Relaxed structures: R-3m Bi2Se3(0001) on I4/mmm KrF2(211)

6 cells of Bi2Se3(0001) on 3 of KrF2(211), with [1-210] along [1-1-1]; the film is strained by +4.0% and −2.6% in the plane and −0.4% along its normal. The learned potential PET-MAD placed the film on the substrate, for up to three pairs of terminations. DFT then relaxed up to 6 Å on each side of the interface, with the rest of the substrate held and the rest of the film rigid, and the same atoms of each slab alone.

The interface (36 Bi, 66 F, 33 Kr and 54 Se atoms), relaxed in r2SCAN+rVV10:
189
Lattice="4.3079 0 0 0.4011 21.0185 0 0 0 61.44" pbc="T T F"
F 0.358 5.374 6.661
F 3.364 12.38 6.661
F 2.061 19.386 6.661
Kr 3.238 4.288 7.312
Kr 1.935 11.295 7.312
Kr 0.633 18.301 7.312
F 1.807 3.207 7.954
F 0.505 10.213 7.954
F 3.51 17.219 7.954
F 4.119 1.417 8.46
F 2.817 8.423 8.46
F 1.514 15.43 8.46
Kr 2.715 0.32 9.137
Kr 1.413 7.326 9.137
Kr 4.418 14.332 9.137
F 4.319 6.21 9.794
F 3.017 13.216 9.794
F 1.715 20.222 9.794
F 2.38 4.508 10.526
F 1.078 11.514 10.526
F 4.083 18.521 10.526
Kr 1 3.315 11.068
Kr 4.005 10.321 11.068
Kr 2.703 17.327 11.068
F 3.933 2.112 11.603
F 2.631 9.118 11.603
F 1.329 16.124 11.603
F 2.01 0.46 12.535
F 0.708 7.466 12.535
F 3.713 14.472 12.535
Kr 3.573 6.311 13.047
Kr 2.271 13.317 13.047
Kr 0.969 20.323 13.047
F 2.131 5.156 13.559
F 0.829 12.162 13.559
F 3.835 19.169 13.559
F 0.14 3.562 14.265
F 3.145 10.568 14.265
F 1.843 17.574 14.265
Kr 3.006 2.407 14.777
Kr 1.703 9.413 14.777
Kr 0.401 16.419 14.777
F 1.564 1.252 15.289
F 0.261 8.258 15.289
F 3.267 15.264 15.289
F 2.578 6.663 15.995
F 1.275 13.67 15.995
F 4.281 20.676 15.995
Kr 1.136 5.509 16.507
Kr 4.141 12.515 16.507
Kr 2.839 19.521 16.507
F 4.001 4.354 17.019
F 2.699 11.36 17.019
F 1.397 18.366 17.019
F 2.01 2.759 17.725
F 0.708 9.765 17.725
F 3.713 16.771 17.725
Kr 0.568 1.605 18.237
Kr 3.573 8.611 18.237
Kr 2.271 15.617 18.237
F 3.434 0.45 18.749
F 2.131 7.456 18.749
F 0.829 14.462 18.749
F 0.14 5.861 19.455
F 3.145 12.867 19.455
F 1.843 19.873 19.455
Kr 3.006 4.707 19.967
Kr 1.703 11.713 19.967
Kr 0.401 18.719 19.967
F 1.58 3.569 20.5
F 0.292 10.566 20.52
F 3.311 17.554 20.473
F 1.457 15.939 21.201
F 3.876 1.905 21.316
F 2.611 8.81 21.332
Kr 2.479 0.711 21.778
Kr 1.202 7.636 21.827
Kr 4.384 14.767 21.761
F 1.505 20.513 22.3
F 4.111 6.461 22.379
F 3.02 13.598 22.4
F 3.052 18.083 23.279
F 1.24 12.151 23.593
F 2.042 4.872 23.668
F 0.072 1.183 24.375
F 4.42 8.352 24.538
Kr 1.619 18.172 24.519
F 4.248 15.549 24.638
Kr 0.626 4.166 24.726
Kr 4.199 11.341 24.661
Kr 2.959 0.431 25.419
Kr 2.971 7.477 25.434
Kr 2.807 14.584 25.46
F 3.527 3.483 25.828
F 2.85 10.551 25.765
F 4.512 18.289 25.799
F 1.394 13.629 26.343
F 1.54 6.595 26.363
F 1.919 20.688 26.433
Se 1.582 2.267 28.483
Se 3.826 5.732 28.515
Se 1.689 9.26 28.487
Se 3.91 12.739 28.503
Se 1.832 16.288 28.508
Se 4.094 19.758 28.532
Bi 3.73 1.133 30.02
Bi 1.652 4.626 30.038
Bi 3.86 8.13 30.027
Bi 1.755 11.628 30.025
Bi 3.971 15.139 30.031
Bi 1.912 18.655 30.054
Se 1.57 0.035 31.957
Se 3.8 3.524 31.97
Se 1.686 7.033 31.955
Se 3.908 10.527 31.959
Se 1.831 14.033 31.952
Se 4.068 17.528 31.968
Bi 1.639 2.434 33.884
Bi 3.86 5.937 33.884
Bi 1.773 9.44 33.884
Bi 3.994 12.943 33.884
Bi 1.907 16.446 33.884
Bi 4.127 19.949 33.884
Se 3.78 1.301 35.428
Se 1.693 4.804 35.428
Se 3.914 8.307 35.428
Se 1.827 11.81 35.428
Se 4.047 15.313 35.428
Se 1.96 18.816 35.428
Se 1.568 0.025 38.183
Se 3.789 3.528 38.183
Se 1.702 7.031 38.183
Se 3.923 10.534 38.183
Se 1.836 14.037 38.183
Se 4.057 17.54 38.183
Bi 1.62 2.396 39.728
Bi 3.841 5.899 39.728
Bi 1.754 9.402 39.728
Bi 3.975 12.905 39.728
Bi 1.887 16.409 39.728
Bi 4.108 19.912 39.728
Se 3.762 1.249 41.655
Se 1.675 4.752 41.655
Se 3.896 8.255 41.655
Se 1.808 11.758 41.655
Se 4.029 15.262 41.655
Se 1.942 18.765 41.655
Bi 1.595 0.098 43.585
Bi 3.815 3.601 43.585
Bi 1.728 7.104 43.585
Bi 3.949 10.607 43.585
Bi 1.862 14.111 43.585
Bi 4.083 17.614 43.585
Se 1.648 2.468 45.13
Se 3.869 5.971 45.13
Se 1.782 9.475 45.13
Se 4.003 12.977 45.13
Se 1.916 16.481 45.13
Se 4.137 19.984 45.13
Se 3.745 1.192 47.884
Se 1.658 4.695 47.884
Se 3.878 8.198 47.884
Se 1.791 11.701 47.884
Se 4.012 15.204 47.884
Se 1.925 18.708 47.884
Bi 1.575 0.061 49.429
Bi 3.796 3.564 49.429
Bi 1.709 7.067 49.429
Bi 3.93 10.57 49.429
Bi 1.843 14.073 49.429
Bi 4.064 17.576 49.429
Se 1.642 2.464 51.328
Se 3.863 5.967 51.328
Se 1.775 9.47 51.328
Se 3.996 12.973 51.328
Se 1.909 16.476 51.328
Se 4.13 19.979 51.328
Bi 3.798 1.359 53.257
Bi 1.711 4.862 53.257
Bi 3.932 8.365 53.257
Bi 1.845 11.868 53.257
Bi 4.066 15.371 53.257
Bi 1.978 18.874 53.257
Se 1.63 0.234 54.78
Se 3.851 3.737 54.78
Se 1.764 7.24 54.78
Se 3.984 10.743 54.78
Se 1.897 14.247 54.78
Se 4.118 17.75 54.78

The slab of I4/mmm KrF2(211) alone (66 F and 33 Kr atoms), relaxed in r2SCAN+rVV10:
99
Lattice="4.3079 0 0 0.4011 21.0185 0 0 0 33.6" pbc="T T F"
F 0.358 5.374 6.934
F 3.364 12.38 6.934
F 2.061 19.386 6.934
Kr 3.238 4.288 7.585
Kr 1.935 11.295 7.585
Kr 0.633 18.301 7.585
F 1.807 3.207 8.227
F 0.505 10.213 8.227
F 3.51 17.219 8.227
F 4.119 1.417 8.733
F 2.817 8.423 8.733
F 1.514 15.43 8.733
Kr 2.715 0.32 9.41
Kr 1.413 7.326 9.41
Kr 4.418 14.332 9.41
F 4.319 6.21 10.067
F 3.017 13.216 10.067
F 1.715 20.222 10.067
F 2.38 4.508 10.799
F 1.078 11.514 10.799
F 4.083 18.521 10.799
Kr 1 3.315 11.341
Kr 4.005 10.321 11.341
Kr 2.703 17.327 11.341
F 3.933 2.112 11.876
F 2.631 9.118 11.876
F 1.329 16.124 11.876
F 2.01 0.46 12.809
F 0.708 7.466 12.809
F 3.713 14.472 12.809
Kr 3.573 6.311 13.32
Kr 2.271 13.317 13.32
Kr 0.969 20.323 13.32
F 2.131 5.156 13.832
F 0.829 12.162 13.832
F 3.835 19.169 13.832
F 0.14 3.562 14.538
F 3.145 10.568 14.538
F 1.843 17.574 14.538
Kr 3.006 2.407 15.05
Kr 1.703 9.413 15.05
Kr 0.401 16.419 15.05
F 1.564 1.252 15.562
F 0.261 8.258 15.562
F 3.267 15.264 15.562
F 2.578 6.663 16.268
F 1.275 13.67 16.268
F 4.281 20.676 16.268
Kr 1.136 5.509 16.78
Kr 4.141 12.515 16.78
Kr 2.839 19.521 16.78
F 4.001 4.354 17.292
F 2.699 11.36 17.292
F 1.397 18.366 17.292
F 2.01 2.759 17.998
F 0.708 9.765 17.998
F 3.713 16.771 17.998
Kr 0.568 1.605 18.51
Kr 3.573 8.611 18.51
Kr 2.271 15.617 18.51
F 3.434 0.45 19.022
F 2.131 7.456 19.022
F 0.829 14.462 19.022
F 0.14 5.861 19.728
F 3.145 12.867 19.728
F 1.843 19.873 19.728
Kr 3.006 4.707 20.24
Kr 1.703 11.713 20.24
Kr 0.401 18.719 20.24
F 1.581 3.56 20.776
F 0.295 10.556 20.779
F 3.287 17.576 20.776
F 3.99 1.911 21.573
F 2.683 8.903 21.593
F 1.372 15.914 21.609
Kr 2.594 0.729 22.098
Kr 1.285 7.72 22.11
Kr 4.284 14.73 22.127
F 4.195 6.535 22.631
F 2.882 13.552 22.645
F 1.6 20.566 22.621
F 2.272 4.877 23.39
F 0.945 11.914 23.395
F 3.988 18.906 23.407
Kr 0.871 3.709 23.926
Kr 3.849 10.747 23.935
Kr 2.581 17.754 23.965
F 3.77 2.561 24.478
F 2.44 9.595 24.478
F 1.178 16.61 24.54
F 1.749 0.913 25.179
F 0.441 7.943 25.178
F 3.412 14.943 25.183
Kr 3.324 6.801 25.7
Kr 1.987 13.805 25.712
Kr 0.726 20.798 25.715
F 1.92 5.645 26.254
F 0.58 12.657 26.276
F 3.634 19.646 26.278

The strained slab of R-3m Bi2Se3(0001) alone (36 Bi and 54 Se atoms), relaxed in r2SCAN+rVV10:
90
Lattice="4.3079 0 0 0.4011 21.0185 0 0 0 40.32" pbc="T T F"
Se 1.559 2.231 7.011
Se 3.78 5.734 7.012
Se 1.693 9.236 7.01
Se 3.913 12.739 7.013
Se 1.826 16.243 7.011
Se 4.047 19.747 7.011
Bi 3.7 1.107 8.542
Bi 1.613 4.61 8.543
Bi 3.834 8.114 8.542
Bi 1.747 11.614 8.543
Bi 3.967 15.119 8.543
Bi 1.88 18.622 8.543
Se 1.547 0.004 10.465
Se 3.768 3.507 10.466
Se 1.682 7.01 10.465
Se 3.902 10.513 10.467
Se 1.815 14.015 10.466
Se 4.036 17.519 10.466
Bi 1.617 2.414 12.389
Bi 3.838 5.917 12.389
Bi 1.75 9.42 12.389
Bi 3.971 12.923 12.389
Bi 1.884 16.426 12.389
Bi 4.105 19.929 12.389
Se 3.758 1.281 13.934
Se 1.671 4.784 13.934
Se 3.891 8.287 13.934
Se 1.804 11.79 13.934
Se 4.025 15.293 13.934
Se 1.938 18.796 13.934
Se 1.546 0.005 16.689
Se 3.767 3.508 16.689
Se 1.68 7.011 16.689
Se 3.901 10.514 16.689
Se 1.813 14.017 16.689
Se 4.034 17.52 16.689
Bi 1.598 2.377 18.233
Bi 3.818 5.88 18.233
Bi 1.731 9.383 18.233
Bi 3.952 12.886 18.233
Bi 1.865 16.389 18.233
Bi 4.086 19.892 18.233
Se 3.739 1.23 20.16
Se 1.652 4.733 20.16
Se 3.873 8.236 20.16
Se 1.786 11.739 20.16
Se 4.007 15.242 20.16
Se 1.92 18.745 20.16
Bi 1.572 0.079 22.09
Bi 3.793 3.582 22.09
Bi 1.706 7.085 22.09
Bi 3.927 10.588 22.09
Bi 1.84 14.091 22.09
Bi 4.06 17.594 22.09
Se 1.626 2.449 23.635
Se 3.847 5.952 23.635
Se 1.76 9.455 23.635
Se 3.981 12.958 23.635
Se 1.893 16.461 23.635
Se 4.114 19.964 23.635
Se 3.722 1.173 26.39
Se 1.635 4.676 26.39
Se 3.856 8.179 26.39
Se 1.769 11.682 26.39
Se 3.99 15.185 26.39
Se 1.902 18.688 26.39
Bi 1.553 0.041 27.934
Bi 3.774 3.544 27.934
Bi 1.687 7.047 27.934
Bi 3.908 10.55 27.934
Bi 1.82 14.053 27.934
Bi 4.041 17.557 27.934
Se 1.619 2.444 29.834
Se 3.84 5.947 29.834
Se 1.753 9.45 29.834
Se 3.974 12.954 29.834
Se 1.887 16.457 29.834
Se 4.107 19.96 29.834
Bi 3.776 1.339 31.763
Bi 1.689 4.842 31.763
Bi 3.909 8.345 31.763
Bi 1.822 11.848 31.763
Bi 4.043 15.351 31.763
Bi 1.956 18.854 31.763
Se 1.607 0.214 33.286
Se 3.828 3.718 33.286
Se 1.741 7.221 33.286
Se 3.962 10.724 33.286
Se 1.875 14.227 33.286
Se 4.096 17.73 33.286
